Relaxed point defects in Tb3Au3Sb4 (I-43d)

Each is one defect in a periodic cell, named by the atoms that it adds and removes. Nearby atoms may have rearranged, and its site needn't be the most stable one. Unless it was free, the lattice is the bulk crystal's, which may come from another functional.

One Tb vacancy (Au36Sb48Tb35, charge -3), relaxed in r2SCAN:
119
Lattice="-9.9062 0 9.9062 -9.9062 0 -9.9062 -4.9531 -14.8593 -4.9531" pbc="T T T"
Sb -13.999 -13.972 -13.997
Au -13.625 -9.899 -12.391
Sb -11.548 -11.563 -11.523
Tb -14.815 -12.408 -11.16
Au -12.419 -13.669 -9.889
Tb -12.364 -8.702 -9.927
Sb -9.047 -9.049 -9.047
Sb -10.773 -5.805 -9.042
Tb -9.923 -12.407 -8.731
Au -14.851 -7.443 -8.67
Tb -9.861 -2.446 -8.657
Sb -16.474 -13.243 -8.295
Sb -13.254 -11.517 -8.29
Au -8.668 -14.849 -7.427
Tb -16.113 -9.913 -7.429
Au -11.138 -9.922 -7.433
Au -8.675 -4.95 -7.424
Tb -13.634 -4.95 -7.436
Au -11.147 0.001 -7.435
Sb -13.241 -8.318 -6.577
Sb -16.475 -6.577 -6.57
Sb -6.575 -6.564 -6.569
Au -14.872 -12.38 -6.184
Tb -9.905 -7.432 -6.197
Au -14.863 -2.464 -6.194
Sb -20.658 -13.991 -5.788
Sb -10.773 -13.986 -5.823
Sb -18.955 -10.777 -5.806
Sb -9.047 -10.774 -5.808
Sb -10.779 -4.085 -5.814
Sb -9.045 -0.895 -5.82
Tb -7.416 -13.609 -4.962
Tb -12.394 -11.164 -4.959
Au -12.382 -6.201 -4.986
Tb -7.405 -3.645 -4.99
Tb -12.376 -1.246 -4.957
Tb -17.379 -13.635 -4.94
Tb -22.272 -11.209 -4.926
Au -17.353 -8.666 -4.931
Au -7.441 -8.66 -4.944
Sb -13.999 -14.01 -4.101
Sb -15.735 -10.764 -4.084
Sb -5.822 -10.754 -4.099
Sb -13.996 -4.099 -4.101
Sb -15.728 -0.857 -4.091
Sb -5.802 -0.852 -4.123
Au -19.801 -12.408 -3.661
Au -9.913 -12.395 -3.711
Tb -14.86 -7.425 -3.71
Tb -4.948 -7.42 -3.721
Au -9.92 -2.476 -3.713
Sb -21.427 -8.284 -3.341
Sb -11.524 -8.291 -3.342
Sb -8.303 -6.556 -3.343
Sb -18.2 -6.548 -3.337
Au -16.097 -14.857 -2.482
Tb -18.633 -9.941 -2.474
Au -13.624 -9.909 -2.48
Tb -8.676 -9.914 -2.478
Tb -11.157 -4.956 -2.479
Au -6.198 -4.954 -2.491
Au -16.091 -4.936 -2.487
Au -13.621 -0.011 -2.484
Tb -8.675 -0.012 -2.507
Sb -18.203 -13.261 -1.595
Sb -8.293 -13.254 -1.618
Sb -11.527 -11.525 -1.61
Sb -18.197 -3.338 -1.622
Sb -8.294 -3.35 -1.627
Sb -11.534 -1.64 -1.609
Sb -1.619 -1.614 -1.614
Tb -4.96 -2.462 -1.279
Tb -14.87 -12.384 -1.23
Au -19.806 -7.412 -1.236
Au -9.9 -7.432 -1.237
Tb -14.876 -2.45 -1.174
Sb -15.72 -9.016 -0.873
Sb -5.819 -9.036 -0.868
Sb -13.999 -5.812 -0.861
Sb -4.096 -5.817 -0.864
Au -12.393 -13.618 0.016
Au -7.416 -11.155 -0.027
Au -17.325 -11.129 -0.048
Tb -12.381 -8.665 -0.001
Tb -7.431 -6.198 -0.006
Tb -17.327 -6.147 0.009
Au -12.383 -3.723 0.033
Au -2.481 -3.705 0.012
Au -17.356 -1.184 -0.033
Au -7.422 -1.241 -0.028
Sb -9.045 -9.064 0.865
Sb -10.763 -5.823 0.862
Au -14.858 -7.434 1.241
Tb -9.916 -2.471 1.235
Tb -9.913 -12.397 1.277
Sb -16.485 -13.215 1.604
Sb -13.253 -11.507 1.621
Sb -16.499 -3.29 1.611
Sb -6.569 -3.336 1.606
Sb -13.253 -1.595 1.584
Sb -3.347 -1.605 1.609
Tb -13.63 -14.845 2.503
Tb -16.111 -9.901 2.47
Au -11.151 -9.905 2.484
Au -8.668 -4.954 2.477
Tb -13.673 -4.913 2.47
Tb -6.209 0 2.474
Sb -13.249 -8.299 3.339
Au -14.872 -12.381 3.714
Tb -9.903 -7.434 3.719
Au -14.845 -2.451 3.662
Sb -10.776 -4.079 4.083
Sb -9.051 -0.86 4.1
Au -12.378 -6.188 4.925
Tb -7.435 -3.693 4.948
Tb -12.432 -1.217 4.93
Sb -14.001 -4.093 5.805
Au -9.92 -2.477 6.189
Tb -11.156 -4.945 7.426

Au in place of one Sb atom (Au37Sb47Tb36, charge -2), relaxed in r2SCAN:
120
Lattice="-9.9062 0 9.9062 -9.9062 0 -9.9062 -4.9531 -14.8593 -4.9531" pbc="T T T"
Au -13.644 -9.931 -12.416
Au -16.13 -14.823 -12.336
Sb -11.599 -11.6 -11.581
Tb -14.922 -12.434 -11.186
Au -12.426 -13.647 -9.9
Tb -12.398 -8.673 -9.927
Au -12.343 -3.685 -9.867
Sb -9.076 -9.066 -9.065
Sb -10.753 -5.795 -9.034
Tb -9.913 -12.401 -8.676
Au -14.859 -7.441 -8.662
Tb -9.852 -2.341 -8.589
Sb -16.458 -13.24 -8.299
Sb -13.255 -11.52 -8.297
Au -18.555 -14.851 -7.422
Au -8.639 -14.839 -7.381
Tb -16.103 -9.912 -7.427
Au -11.156 -9.918 -7.438
Tb -13.624 -4.949 -7.424
Au -8.668 -4.932 -7.414
Sb -13.241 -8.306 -6.569
Sb -16.479 -6.579 -6.559
Sb -6.579 -6.574 -6.558
Au -14.857 -12.377 -6.183
Tb -9.904 -7.429 -6.2
Au -14.866 -2.48 -6.171
Sb -20.69 -14.04 -5.815
Sb -10.755 -13.989 -5.798
Sb -18.972 -10.788 -5.799
Sb -9.054 -10.759 -5.81
Sb -10.764 -4.086 -5.791
Sb -9.088 -0.87 -5.802
Tb -17.338 -13.621 -4.96
Au -12.365 -6.206 -4.967
Tb -7.293 -13.56 -4.899
Tb -12.379 -11.159 -4.948
Au -17.353 -8.679 -4.936
Au -7.444 -8.65 -4.923
Tb -7.423 -3.691 -4.945
Tb -12.382 -1.284 -4.929
Au -24.077 -14.2 -4.271
Sb -14 -14.005 -4.085
Sb -15.73 -10.768 -4.085
Sb -5.824 -10.764 -4.122
Sb -14 -4.127 -4.095
Sb -4.082 -4.091 -4.074
Sb -15.717 -0.867 -4.073
Sb -5.802 -0.843 -4.066
Au -19.848 -12.448 -3.729
Au -9.89 -12.388 -3.712
Tb -14.858 -7.443 -3.717
Tb -4.955 -7.43 -3.705
Au -9.886 -2.497 -3.676
Sb -21.437 -8.295 -3.336
Sb -11.52 -8.298 -3.331
Sb -18.201 -6.571 -3.333
Sb -8.298 -6.545 -3.327
Au -16.101 -14.854 -2.473
Tb -11.143 -14.853 -2.459
Tb -18.634 -9.93 -2.502
Au -13.63 -9.918 -2.475
Tb -8.683 -9.91 -2.478
Au -16.089 -4.975 -2.485
Tb -11.16 -4.958 -2.461
Au -6.178 -4.947 -2.468
Tb -8.672 -0.01 -2.463
Sb -18.216 -13.258 -1.621
Sb -8.336 -13.253 -1.569
Sb -11.529 -11.531 -1.615
Sb -18.161 -3.362 -1.611
Sb -8.273 -3.357 -1.582
Sb -11.518 -1.631 -1.598
Sb -1.586 -1.587 -1.572
Tb -14.83 -2.488 -1.268
Tb -14.859 -12.39 -1.208
Au -19.823 -7.424 -1.236
Au -9.903 -7.42 -1.225
Tb -4.924 -2.461 -1.195
Sb -15.739 -9.03 -0.873
Sb -5.812 -9.04 -0.868
Sb -13.998 -5.829 -0.849
Sb -4.084 -5.799 -0.837
Au -17.355 -11.136 -0.051
Au -12.391 -13.626 0.039
Au -7.426 -11.135 -0.011
Tb -12.386 -8.674 -0.003
Tb -17.347 -6.186 0.004
Tb -7.431 -6.187 0.008
Au -12.388 -3.717 0.039
Au -17.288 -1.289 0.002
Au -7.414 -1.236 -0.003
Sb -9.045 -9.046 0.872
Sb -10.775 -5.814 0.884
Tb -9.906 -12.396 1.25
Au -14.864 -7.446 1.248
Tb -9.902 -2.471 1.262
Sb -16.486 -13.195 1.608
Sb -13.248 -11.472 1.579
Sb -16.429 -3.373 1.632
Sb -6.574 -3.337 1.633
Sb -13.253 -1.6 1.626
Sb -3.345 -1.615 1.658
Tb -16.194 -0.079 2.434
Tb -16.152 -9.894 2.473
Au -11.139 -9.896 2.485
Tb -13.649 -4.954 2.496
Au -8.673 -4.957 2.495
Tb -13.577 -14.808 2.616
Sb -13.245 -8.296 3.349
Au -14.837 -12.344 3.692
Tb -9.907 -7.432 3.738
Au -14.842 -2.447 3.746
Sb -10.764 -4.068 4.118
Sb -9.051 -0.855 4.12
Tb -12.439 -11.21 4.884
Au -12.371 -6.185 4.951
Tb -7.435 -3.699 4.969
Tb -12.369 -1.198 4.985
Au -9.894 -2.449 6.237
Tb -11.126 -4.932 7.453

One Au vacancy (Au35Sb48Tb36, charge -1), relaxed in r2SCAN:
119
Lattice="-9.9062 0 9.9062 -9.9062 0 -9.9062 -4.9531 -14.8593 -4.9531" pbc="T T T"
Au -13.618 -9.915 -12.382
Tb -14.851 -12.39 -11.14
Au -12.38 -13.625 -9.908
Tb -12.378 -8.667 -9.908
Au -12.395 -3.716 -9.891
Sb -9.046 -9.056 -9.044
Sb -10.771 -5.809 -9.039
Tb -9.88 -12.386 -8.713
Au -14.865 -7.442 -8.66
Tb -9.899 -2.477 -8.668
Sb -16.477 -13.249 -8.287
Sb -13.238 -11.52 -8.299
Tb -13.624 -14.854 -7.433
Tb -16.106 -9.918 -7.427
Au -11.139 -9.923 -7.428
Au -8.665 -4.952 -7.428
Tb -13.646 -4.95 -7.423
Au -11.14 -0.006 -7.432
Sb -13.239 -8.311 -6.571
Sb -16.489 -6.566 -6.568
Sb -6.573 -6.583 -6.568
Au -14.848 -12.392 -6.196
Tb -9.903 -7.438 -6.185
Au -14.861 -2.452 -6.183
Sb -20.65 -14.005 -5.795
Sb -10.757 -14.009 -5.832
Sb -18.933 -10.792 -5.809
Sb -9.047 -10.788 -5.807
Sb -10.768 -4.086 -5.814
Sb -9.041 -0.874 -5.809
Tb -7.424 -13.63 -4.969
Tb -12.395 -11.206 -4.955
Au -12.376 -6.199 -4.972
Tb -7.406 -3.697 -4.963
Tb -22.272 -11.168 -4.946
Au -17.346 -8.671 -4.938
Au -7.44 -8.676 -4.937
Tb -12.385 -1.236 -4.941
Tb -17.24 -13.721 -4.84
Sb -14.13 -14.073 -4.058
Sb -23.897 -14.01 -4.09
Sb -15.716 -10.77 -4.102
Sb -5.813 -10.768 -4.089
Sb -13.996 -4.098 -4.092
Sb -15.715 -0.847 -4.073
Sb -5.791 -0.849 -4.111
Au -19.779 -12.404 -3.702
Au -9.909 -12.42 -3.714
Tb -14.852 -7.441 -3.704
Tb -4.946 -7.43 -3.716
Au -9.895 -2.49 -3.707
Sb -21.427 -8.287 -3.338
Sb -11.531 -8.304 -3.334
Sb -18.196 -6.559 -3.337
Sb -8.293 -6.564 -3.335
Au -13.627 -9.957 -2.471
Tb -18.594 -9.913 -2.469
Tb -8.692 -9.923 -2.478
Tb -11.151 -4.957 -2.471
Au -16.092 -4.949 -2.484
Au -6.186 -4.95 -2.486
Au -3.697 -0.008 -2.513
Au -13.606 -0.002 -2.44
Sb -18.053 -13.299 -1.679
Sb -8.289 -13.264 -1.618
Sb -11.539 -11.561 -1.621
Sb -21.421 -11.534 -1.626
Sb -18.181 -3.351 -1.607
Sb -8.288 -3.351 -1.606
Sb -11.525 -1.641 -1.605
Sb -1.622 -1.622 -1.618
Tb -14.935 -12.517 -1.329
Au -19.809 -7.42 -1.234
Au -9.91 -7.43 -1.233
Tb -14.836 -2.483 -1.189
Tb -4.949 -2.467 -1.239
Sb -15.71 -9.049 -0.873
Sb -5.817 -9.038 -0.866
Sb -14.007 -5.833 -0.857
Sb -4.102 -5.82 -0.853
Au -12.409 -13.639 0.018
Au -7.422 -11.153 -0.023
Au -17.328 -11.144 -0.037
Tb -12.382 -8.686 -0.004
Tb -17.333 -6.195 0
Tb -7.442 -6.185 0.002
Au -12.399 -3.73 0.026
Au -17.316 -1.244 -0.005
Au -7.437 -1.23 -0.026
Sb -9.049 -9.064 0.86
Sb -10.762 -5.808 0.873
Tb -9.901 -12.401 1.246
Au -14.857 -7.454 1.243
Tb -9.986 -2.359 1.329
Sb -16.468 -13.23 1.608
Sb -13.251 -11.521 1.607
Sb -16.463 -3.335 1.63
Sb -6.582 -3.311 1.62
Sb -3.344 -1.607 1.617
Sb -13.108 -1.571 1.67
Tb -16.103 -9.919 2.473
Au -11.137 -9.924 2.482
Tb -13.642 -4.957 2.471
Au -8.676 -4.914 2.471
Tb -16.046 -0.004 2.477
Tb -6.255 -0.007 2.477
Sb -13.233 -8.312 3.338
Au -14.845 -12.383 3.719
Tb -9.895 -7.43 3.707
Au -14.821 -2.464 3.709
Sb -10.76 -4.08 4.104
Sb -9.167 -0.822 4.063
Tb -12.289 -1.152 4.835
Au -12.373 -6.195 4.924
Tb -7.436 -3.662 4.951
Sb -13.98 -4.091 5.814
Au -9.894 -2.482 6.208
Tb -11.153 -4.949 7.428
Tb -8.67 -0.018 7.436

Au in place of one Sb atom (Au37Sb47Tb36, charge -3, atomic moments summing to 0.6 μB), relaxed in r2SCAN:
120
Lattice="-9.9062 0 9.9062 -9.9062 0 -9.9062 -4.9531 -14.8593 -4.9531" pbc="T T T"
Au -13.625 -9.89 -12.419
Sb -11.572 -11.566 -11.557
Tb -14.858 -12.456 -11.321
Au -12.432 -13.618 -9.869
Au -17.295 -11.158 -9.944
Tb -12.391 -8.67 -9.928
Au -12.362 -3.69 -9.883
Sb -9.07 -9.051 -9.06
Sb -10.762 -5.785 -9.042
Tb -9.914 -12.387 -8.677
Au -14.863 -7.441 -8.668
Tb -9.863 -2.312 -8.639
Sb -16.449 -13.253 -8.311
Sb -13.265 -11.491 -8.295
Au -18.556 -14.849 -7.428
Au -8.653 -14.839 -7.396
Tb -16.11 -9.921 -7.441
Au -11.151 -9.91 -7.432
Tb -13.632 -4.948 -7.431
Au -8.68 -4.911 -7.43
Au -11.183 -0.002 -7.423
Sb -13.242 -8.303 -6.571
Sb -16.485 -6.582 -6.566
Sb -6.591 -6.564 -6.57
Au -14.859 -12.376 -6.187
Tb -9.902 -7.416 -6.206
Au -14.875 -2.481 -6.173
Sb -20.689 -14.043 -5.809
Sb -10.759 -13.984 -5.805
Sb -18.96 -10.797 -5.801
Sb -9.051 -10.76 -5.812
Sb -10.776 -4.078 -5.805
Sb -9.096 -0.86 -5.808
Tb -17.338 -13.626 -4.968
Tb -22.37 -11.338 -4.957
Au -12.368 -6.204 -4.972
Tb -7.429 -3.669 -4.963
Tb -7.277 -13.598 -4.907
Tb -12.374 -11.161 -4.948
Au -17.354 -8.681 -4.942
Au -7.447 -8.645 -4.93
Tb -12.384 -1.276 -4.94
Au -23.914 -14.026 -4.105
Sb -14.002 -14.004 -4.089
Sb -15.728 -10.766 -4.087
Sb -5.819 -10.761 -4.129
Sb -14 -4.124 -4.098
Sb -15.722 -0.87 -4.074
Sb -5.824 -0.836 -4.07
Au -19.811 -12.443 -3.711
Au -9.884 -12.396 -3.716
Tb -14.858 -7.446 -3.721
Tb -4.959 -7.424 -3.717
Au -9.895 -2.497 -3.684
Sb -21.421 -8.285 -3.351
Sb -11.521 -8.301 -3.336
Sb -18.202 -6.572 -3.338
Sb -8.308 -6.543 -3.336
Tb -21.269 -14.857 -2.548
Au -16.103 -14.856 -2.478
Tb -11.145 -14.852 -2.462
Tb -18.633 -9.927 -2.498
Au -13.627 -9.919 -2.474
Tb -8.668 -9.92 -2.481
Au -16.089 -4.975 -2.495
Tb -11.16 -4.962 -2.465
Au -6.187 -4.946 -2.483
Tb -8.682 -0.008 -2.47
Sb -18.209 -13.262 -1.606
Sb -8.327 -13.263 -1.578
Sb -11.526 -11.537 -1.613
Sb -18.173 -3.371 -1.635
Sb -8.279 -3.356 -1.589
Sb -11.524 -1.638 -1.604
Sb -1.613 -1.599 -1.598
Tb -14.839 -2.482 -1.264
Tb -14.861 -12.389 -1.204
Au -19.825 -7.415 -1.237
Au -9.901 -7.436 -1.228
Tb -4.937 -2.459 -1.213
Sb -15.737 -9.025 -0.876
Sb -5.816 -9.033 -0.88
Sb -14 -5.83 -0.857
Sb -4.094 -5.804 -0.851
Au -17.354 -11.126 -0.052
Au -12.397 -13.632 0.049
Tb -12.385 -8.689 0.012
Tb -17.349 -6.176 0.003
Tb -7.435 -6.197 -0.004
Au -12.392 -3.723 0.037
Au -17.327 -1.283 -0.031
Au -7.419 -1.234 -0.01
Sb -9.05 -9.078 0.869
Sb -10.778 -5.826 0.875
Tb -9.9 -12.395 1.245
Au -14.863 -7.441 1.244
Tb -9.908 -2.473 1.252
Sb -16.502 -13.2 1.593
Sb -13.258 -11.48 1.587
Sb -16.439 -3.354 1.615
Sb -6.58 -3.337 1.625
Sb -13.26 -1.593 1.608
Sb -3.371 -1.628 1.64
Tb -16.145 -9.893 2.475
Au -11.156 -9.923 2.515
Au -8.68 -4.962 2.484
Tb -13.67 -4.944 2.489
Tb -13.623 -14.814 2.637
Sb -13.259 -8.308 3.35
Au -14.874 -12.372 3.689
Tb -9.916 -7.447 3.728
Au -14.872 -2.409 3.716
Sb -10.773 -4.072 4.104
Sb -9.055 -0.854 4.114
Au -12.383 -6.185 4.934
Tb -7.443 -3.701 4.96
Tb -12.389 -1.203 4.967
Sb -14.003 -4.082 5.806
Au -9.908 -2.454 6.219
Tb -11.137 -4.934 7.44

Au in place of one Sb atom (Au37Sb47Tb36, charge -4), relaxed in r2SCAN:
120
Lattice="-9.9062 0 9.9062 -9.9062 0 -9.9062 -4.9531 -14.8593 -4.9531" pbc="T T T"
Au -13.604 -9.854 -12.412
Sb -11.536 -11.537 -11.532
Tb -14.788 -12.484 -11.422
Au -17.26 -11.178 -9.962
Tb -12.377 -8.67 -9.926
Au -12.374 -3.699 -9.901
Au -12.42 -13.601 -9.836
Sb -9.055 -9.04 -9.052
Sb -10.761 -5.784 -9.046
Tb -9.904 -12.376 -8.677
Au -14.858 -7.442 -8.67
Tb -9.876 -2.321 -8.663
Sb -16.443 -13.263 -8.309
Sb -13.261 -11.473 -8.292
Tb -16.112 -9.927 -7.451
Au -11.183 -0.022 -7.48
Au -18.557 -14.851 -7.429
Au -8.659 -14.845 -7.409
Au -11.139 -9.904 -7.424
Tb -13.633 -4.949 -7.436
Au -8.678 -4.904 -7.437
Sb -13.236 -8.299 -6.572
Sb -16.482 -6.582 -6.571
Sb -6.586 -6.556 -6.577
Au -14.852 -12.374 -6.189
Tb -9.891 -7.408 -6.207
Au -14.877 -2.484 -6.175
Sb -20.692 -14.055 -5.803
Sb -10.753 -13.983 -5.807
Sb -18.944 -10.799 -5.809
Sb -9.038 -10.759 -5.81
Sb -10.777 -4.074 -5.812
Sb -9.106 -0.848 -5.817
Tb -17.331 -13.634 -4.974
Au -12.362 -6.201 -4.976
Tb -7.423 -3.65 -4.977
Tb -12.378 -1.264 -4.952
Tb -7.279 -13.61 -4.925
Tb -22.383 -11.426 -4.897
Tb -12.364 -11.161 -4.945
Au -17.346 -8.682 -4.943
Au -7.438 -8.643 -4.937
Sb -13.994 -14.002 -4.09
Sb -15.718 -10.765 -4.086
Sb -5.8 -10.763 -4.144
Sb -13.99 -4.117 -4.101
Sb -15.72 -0.876 -4.073
Sb -5.829 -0.839 -4.069
Au -23.777 -13.876 -3.968
Au -19.769 -12.435 -3.704
Au -9.877 -12.398 -3.715
Tb -14.849 -7.448 -3.724
Tb -4.951 -7.422 -3.725
Au -9.894 -2.496 -3.692
Sb -21.399 -8.28 -3.362
Sb -11.513 -8.303 -3.341
Sb -18.192 -6.57 -3.342
Sb -8.304 -6.54 -3.345
Tb -21.344 -14.79 -2.573
Au -16.091 -14.855 -2.478
Tb -11.139 -14.851 -2.463
Tb -18.625 -9.926 -2.494
Au -13.617 -9.917 -2.472
Tb -8.644 -9.928 -2.481
Au -16.078 -4.975 -2.505
Tb -11.152 -4.965 -2.468
Au -6.185 -4.943 -2.495
Tb -8.689 -0.009 -2.474
Sb -18.172 -3.383 -1.653
Sb -18.193 -13.261 -1.599
Sb -8.316 -13.273 -1.579
Sb -11.518 -11.537 -1.609
Sb -8.275 -3.356 -1.597
Sb -11.522 -1.643 -1.609
Sb -1.621 -1.607 -1.611
Tb -14.843 -2.479 -1.251
Tb -14.852 -12.385 -1.198
Au -19.817 -7.41 -1.238
Au -9.889 -7.445 -1.235
Tb -4.941 -2.458 -1.225
Sb -15.729 -9.02 -0.878
Sb -5.811 -9.032 -0.885
Sb -13.995 -5.83 -0.863
Sb -4.095 -5.811 -0.86
Au -17.342 -11.118 -0.05
Tb -12.374 -8.698 0.021
Tb -17.34 -6.17 0
Tb -7.43 -6.204 -0.014
Au -12.385 -3.728 0.035
Au -17.374 -1.285 -0.039
Au -7.417 -1.233 -0.013
Au -12.39 -13.637 0.051
Sb -9.047 -9.095 0.864
Sb -10.772 -5.837 0.868
Tb -9.89 -12.393 1.244
Au -14.853 -7.436 1.238
Tb -9.904 -2.476 1.245
Sb -16.507 -13.206 1.582
Sb -13.255 -11.482 1.588
Sb -16.438 -3.346 1.602
Sb -6.579 -3.34 1.619
Sb -13.248 -1.593 1.6
Sb -3.387 -1.641 1.623
Tb -16.121 -9.896 2.479
Au -11.163 -9.937 2.535
Au -8.678 -4.967 2.476
Tb -13.676 -4.937 2.483
Tb -13.637 -14.831 2.63
Sb -13.262 -8.308 3.348
Au -14.878 -12.413 3.684
Tb -9.912 -7.458 3.721
Au -14.883 -2.38 3.694
Sb -10.773 -4.076 4.09
Sb -9.049 -0.859 4.111
Au -12.378 -6.185 4.927
Tb -7.443 -3.706 4.951
Tb -12.393 -1.206 4.956
Sb -14.004 -4.08 5.788
Au -9.914 -2.467 6.206
Tb -11.136 -4.94 7.432

One Au vacancy (Au35Sb48Tb36, charge -2, atomic moments summing to 0.6 μB), relaxed in r2SCAN:
119
Lattice="-9.9062 0 9.9062 -9.9062 0 -9.9062 -4.9531 -14.8593 -4.9531" pbc="T T T"
Au -13.618 -9.911 -12.388
Tb -14.844 -12.391 -11.147
Au -12.369 -13.622 -9.917
Tb -12.374 -8.663 -9.914
Sb -10.777 -5.811 -9.045
Tb -9.874 -12.382 -8.717
Au -14.865 -7.438 -8.667
Tb -9.892 -2.472 -8.673
Sb -16.469 -13.254 -8.294
Sb -13.236 -11.518 -8.307
Tb -13.619 -14.852 -7.439
Tb -16.102 -9.916 -7.433
Au -11.136 -9.92 -7.432
Tb -13.644 -4.949 -7.427
Au -8.667 -4.95 -7.432
Au -11.134 -0.003 -7.439
Sb -13.244 -8.311 -6.578
Sb -16.48 -6.554 -6.573
Au -14.845 -12.391 -6.205
Tb -9.896 -7.438 -6.19
Au -14.859 -2.449 -6.189
Sb -20.645 -13.997 -5.798
Sb -10.757 -14 -5.84
Sb -18.927 -10.794 -5.815
Sb -9.038 -10.788 -5.813
Sb -10.772 -4.077 -5.82
Sb -9.028 -0.876 -5.817
Tb -7.419 -13.622 -4.973
Tb -22.265 -11.167 -4.952
Tb -12.395 -11.203 -4.958
Au -12.369 -6.201 -4.974
Tb -7.399 -3.692 -4.969
Tb -12.379 -1.238 -4.951
Au -17.339 -8.665 -4.949
Au -7.432 -8.67 -4.946
Tb -17.229 -13.719 -4.845
Sb -14.118 -14.063 -4.064
Sb -23.883 -14.003 -4.095
Sb -15.725 -10.778 -4.112
Sb -5.817 -10.77 -4.095
Sb -13.989 -4.094 -4.098
Sb -5.786 -0.852 -4.12
Sb -15.715 -0.849 -4.08
Au -19.774 -12.397 -3.706
Au -9.91 -12.418 -3.721
Tb -14.846 -7.439 -3.71
Tb -4.94 -7.423 -3.722
Au -9.892 -2.485 -3.714
Sb -21.415 -8.295 -3.347
Sb -11.522 -8.313 -3.34
Sb -18.2 -6.553 -3.344
Sb -8.299 -6.563 -3.34
Au -13.632 -9.956 -2.477
Tb -18.587 -9.911 -2.477
Tb -8.692 -9.922 -2.485
Tb -11.141 -4.955 -2.48
Au -6.184 -4.951 -2.495
Au -16.09 -4.945 -2.493
Au -3.695 -0.005 -2.518
Au -13.604 0 -2.448
Sb -18.047 -13.306 -1.685
Sb -8.291 -13.261 -1.624
Sb -11.53 -11.552 -1.625
Sb -21.411 -11.521 -1.632
Sb -18.179 -3.347 -1.611
Sb -8.286 -3.349 -1.613
Sb -11.517 -1.631 -1.613
Tb -14.93 -12.516 -1.334
Au -19.808 -7.42 -1.239
Au -9.91 -7.432 -1.238
Tb -14.829 -2.48 -1.197
Tb -4.944 -2.469 -1.248
Sb -15.714 -9.041 -0.877
Sb -5.82 -9.031 -0.871
Sb -14 -5.832 -0.866
Sb -4.093 -5.822 -0.859
Au -12.403 -13.634 0.007
Au -7.414 -11.154 -0.026
Au -17.323 -11.145 -0.038
Tb -12.384 -8.682 -0.011
Tb -17.333 -6.194 -0.006
Tb -7.439 -6.184 -0.005
Au -12.391 -3.725 0.013
Au -2.482 -3.71 0.005
Au -17.307 -1.24 -0.007
Au -7.43 -1.23 -0.027
Sb -18.945 -9.052 0.857
Sb -9.043 -9.06 0.854
Sb -10.765 -5.813 0.863
Tb -9.896 -12.394 1.242
Au -14.859 -7.446 1.235
Tb -9.977 -2.355 1.319
Sb -16.46 -13.235 1.601
Sb -13.251 -11.517 1.6
Sb -16.456 -3.339 1.622
Sb -6.57 -3.318 1.611
Sb -3.346 -1.603 1.61
Sb -13.101 -1.561 1.661
Tb -16.097 -9.916 2.47
Au -11.138 -9.917 2.478
Tb -13.638 -4.952 2.464
Au -8.677 -4.912 2.464
Tb -16.034 0 2.472
Tb -6.254 -0.005 2.471
Sb -13.241 -8.308 3.329
Sb -16.468 -6.569 3.335
Au -14.842 -12.382 3.713
Tb -9.891 -7.429 3.7
Au -14.817 -2.465 3.7
Sb -10.765 -4.066 4.096
Sb -9.154 -0.826 4.055
Tb -12.279 -1.149 4.826
Au -12.367 -6.193 4.92
Tb -7.435 -3.66 4.939
Sb -13.973 -4.082 5.807
Au -9.889 -2.477 6.202
Tb -11.149 -4.945 7.42
Tb -8.664 -0.014 7.429
Sb -11.52 -1.612 8.282
